Relaxed structures: Im-3m Ta(110) on P42/nmc ZrO2(101)

9 cells of Ta(110) on 3 of ZrO2(101), with [3-31] along [1-1-1]; the film is strained by +2.1% and −3.2% in the plane and +1.1% along its normal. The learned potential PET-MAD placed the film on the substrate, for up to three pairs of terminations. DFT then relaxed up to 6 Å on each side of the interface, with the rest of the substrate held and the rest of the film rigid, and the same atoms of each slab alone.

The interface (O84Ta45Zr42), relaxed in r2SCAN+rVV10:
171
Lattice="3.5958 6.3232 0 -7.1917 6.3232 0 0 0 44.8" pbc="T T F"
O -5.413 5.756 7.087
O -1.818 5.756 7.087
O 1.778 5.756 7.087
O 0.002 2.259 7.302
O -3.594 8.582 7.302
O 0.002 8.582 7.302
Zr -5.399 7.638 7.916
Zr -1.803 7.638 7.916
Zr 1.793 7.638 7.916
Zr -3.577 4.576 8.033
Zr 0.019 4.576 8.033
Zr -3.577 10.899 8.033
O -1.791 3.701 8.605
O 1.805 3.701 8.605
O -1.791 10.024 8.605
O -0.009 0.112 8.864
O -3.604 6.436 8.864
O -0.009 6.436 8.864
O -5.399 7.86 10.001
O -1.803 7.86 10.001
O 1.793 7.86 10.001
O -3.591 4.298 10.268
O 0.005 4.298 10.268
O -3.591 10.621 10.268
Zr 0.002 0.289 10.915
Zr -1.796 3.415 10.861
Zr 1.799 3.415 10.861
Zr -3.594 6.612 10.915
Zr 0.002 6.612 10.915
Zr -1.796 9.738 10.861
O -5.393 5.743 11.488
O -1.797 5.743 11.488
O 1.799 5.743 11.488
O -0.001 2.171 11.767
O -3.597 8.495 11.767
O -0.001 8.495 11.767
O -1.798 3.611 12.951
O 1.798 3.611 12.951
O -1.798 9.934 12.951
O 0 0.022 13.245
O -3.596 6.346 13.245
O 0 6.346 13.245
Zr 0 2.328 13.837
Zr -5.394 5.489 13.837
Zr -1.798 5.489 13.837
Zr 1.798 5.489 13.837
Zr -3.596 8.651 13.837
Zr 0 8.651 13.837
O -5.394 7.795 14.429
O -1.798 7.795 14.429
O 1.798 7.795 14.429
O -3.596 4.206 14.724
O 0 4.206 14.724
O -3.596 10.53 14.724
O -5.394 5.655 15.908
O -1.798 5.655 15.908
O 1.798 5.655 15.908
O 0 2.067 16.203
O -3.596 8.39 16.203
O 0 8.39 16.203
Zr -3.596 4.372 16.795
Zr 0 4.372 16.795
Zr -5.394 7.534 16.795
Zr -1.798 7.534 16.795
Zr 1.798 7.534 16.795
Zr -3.596 10.696 16.795
O -1.798 3.516 17.387
O 1.798 3.516 17.387
O -1.798 9.839 17.387
O -3.596 6.251 17.682
O 0 6.251 17.682
O -3.596 12.575 17.682
O -5.394 7.7 18.866
O -1.798 7.7 18.866
O 1.798 7.7 18.866
O -3.596 4.112 19.161
O 0 4.112 19.161
O -3.596 10.435 19.161
Zr 0 0.094 19.753
Zr -1.798 3.256 19.753
Zr 1.798 3.256 19.753
Zr -3.596 6.417 19.753
Zr 0 6.417 19.753
Zr -1.798 9.579 19.753
O -5.394 5.561 20.345
O -1.798 5.561 20.345
O 1.798 5.561 20.345
O 0 1.973 20.64
O -3.596 8.296 20.64
O 0 8.296 20.64
O -1.834 3.402 21.82
O 1.81 3.45 21.845
O -1.759 9.739 21.796
O -3.589 6.104 22.089
O -3.605 12.464 22.067
O -0.005 6.214 22.152
Zr 0.032 2.18 22.695
Zr -5.403 5.289 22.655
Zr -1.798 5.272 22.678
Zr -3.66 8.529 22.677
Zr 1.801 5.341 22.757
Zr -0.008 8.435 22.77
O -5.401 7.55 23.241
O 1.911 7.599 23.349
O -1.931 7.667 23.316
O -0.065 4.077 23.515
O -3.487 10.411 23.534
O -3.604 3.969 23.655
O 1.828 5.305 24.849
O -1.79 5.506 24.822
O -5.392 5.5 24.861
O -0.011 7.62 24.889
O 0.156 2.134 25.136
O -3.837 8.481 25.12
Zr -0.184 4.329 25.628
Zr -1.955 7.518 25.56
Zr -3.462 10.561 25.648
Zr -3.572 4.496 25.737
Zr -5.465 7.33 25.728
Zr 1.835 7.408 25.676
O -1.979 3.213 25.987
O -1.566 9.484 25.97
O 3.506 6.321 26.649
O -3.493 6.399 26.711
O 0.322 5.869 27.024
O -4.916 10.158 27.116
Ta -1.385 9.262 28.148
Ta -2.084 3.386 28.167
Ta -1.755 6.295 28.334
Ta 0.175 1.394 28.411
Ta -4.179 8.551 28.439
Ta 0.668 4.199 28.47
Ta -4.523 5.656 28.501
Ta -3.658 11.326 28.496
Ta 0.945 7.095 28.587
Ta -0.977 2.465 30.733
Ta -3.349 4.57 30.717
Ta -0.59 5.283 30.73
Ta -2.966 7.366 30.701
Ta -2.523 10.179 30.746
Ta 2.23 5.99 30.78
Ta -5.781 6.684 30.765
Ta -0.217 8.128 30.756
Ta -5.347 9.488 30.758
Ta 0.217 1.407 33.077
Ta -2.18 3.515 33.077
Ta 0.617 4.217 33.077
Ta -4.577 5.622 33.077
Ta -1.781 6.325 33.077
Ta 1.016 7.027 33.077
Ta -4.178 8.433 33.077
Ta -1.381 9.135 33.077
Ta -3.778 11.243 33.077
Ta -0.979 2.466 35.455
Ta -3.376 4.573 35.455
Ta -0.579 5.276 35.455
Ta 2.218 5.978 35.455
Ta -5.773 6.681 35.455
Ta -2.976 7.383 35.455
Ta -0.18 8.086 35.455
Ta -5.374 9.491 35.455
Ta -2.577 10.194 35.455
Ta 0.222 1.415 37.693
Ta -2.175 3.523 37.693
Ta 0.622 4.225 37.693
Ta -4.572 5.631 37.693
Ta -1.775 6.333 37.693
Ta 1.021 7.036 37.693
Ta -4.173 8.441 37.693
Ta -1.376 9.143 37.693
Ta -3.773 11.251 37.693

The strained slab of Im-3m Ta(110) alone (Ta45), relaxed in r2SCAN+rVV10:
45
Lattice="3.5958 6.3232 0 -7.1917 6.3232 0 0 0 22.4" pbc="T T F"
Ta 0.189 1.438 6.624
Ta -2.207 3.546 6.625
Ta 0.59 4.248 6.624
Ta -4.605 5.653 6.624
Ta -1.808 6.356 6.624
Ta 0.989 7.058 6.624
Ta -4.205 8.463 6.625
Ta -1.408 9.166 6.624
Ta -3.806 11.274 6.625
Ta -1.009 2.492 8.874
Ta 1.788 3.194 8.874
Ta -3.406 4.599 8.874
Ta -0.609 5.302 8.874
Ta 2.188 6.005 8.874
Ta -5.803 6.707 8.874
Ta -3.006 7.41 8.874
Ta -0.21 8.112 8.874
Ta -2.607 10.22 8.874
Ta 0.19 1.438 11.201
Ta -2.207 3.546 11.201
Ta 0.59 4.248 11.201
Ta -4.604 5.654 11.201
Ta -1.807 6.356 11.201
Ta 0.989 7.059 11.201
Ta -4.205 8.464 11.201
Ta -1.408 9.167 11.201
Ta -3.805 11.274 11.201
Ta -1.005 2.497 13.579
Ta 1.792 3.199 13.579
Ta -3.402 4.605 13.579
Ta -0.606 5.307 13.579
Ta 2.191 6.01 13.579
Ta -5.8 6.712 13.579
Ta -3.003 7.415 13.579
Ta -0.206 8.117 13.579
Ta -2.603 10.225 13.579
Ta 0.196 1.446 15.817
Ta -2.201 3.554 15.817
Ta 0.595 4.257 15.817
Ta -4.599 5.662 15.817
Ta -1.802 6.364 15.817
Ta 0.995 7.067 15.817
Ta -4.199 8.472 15.817
Ta -1.402 9.175 15.817
Ta -3.8 11.282 15.817
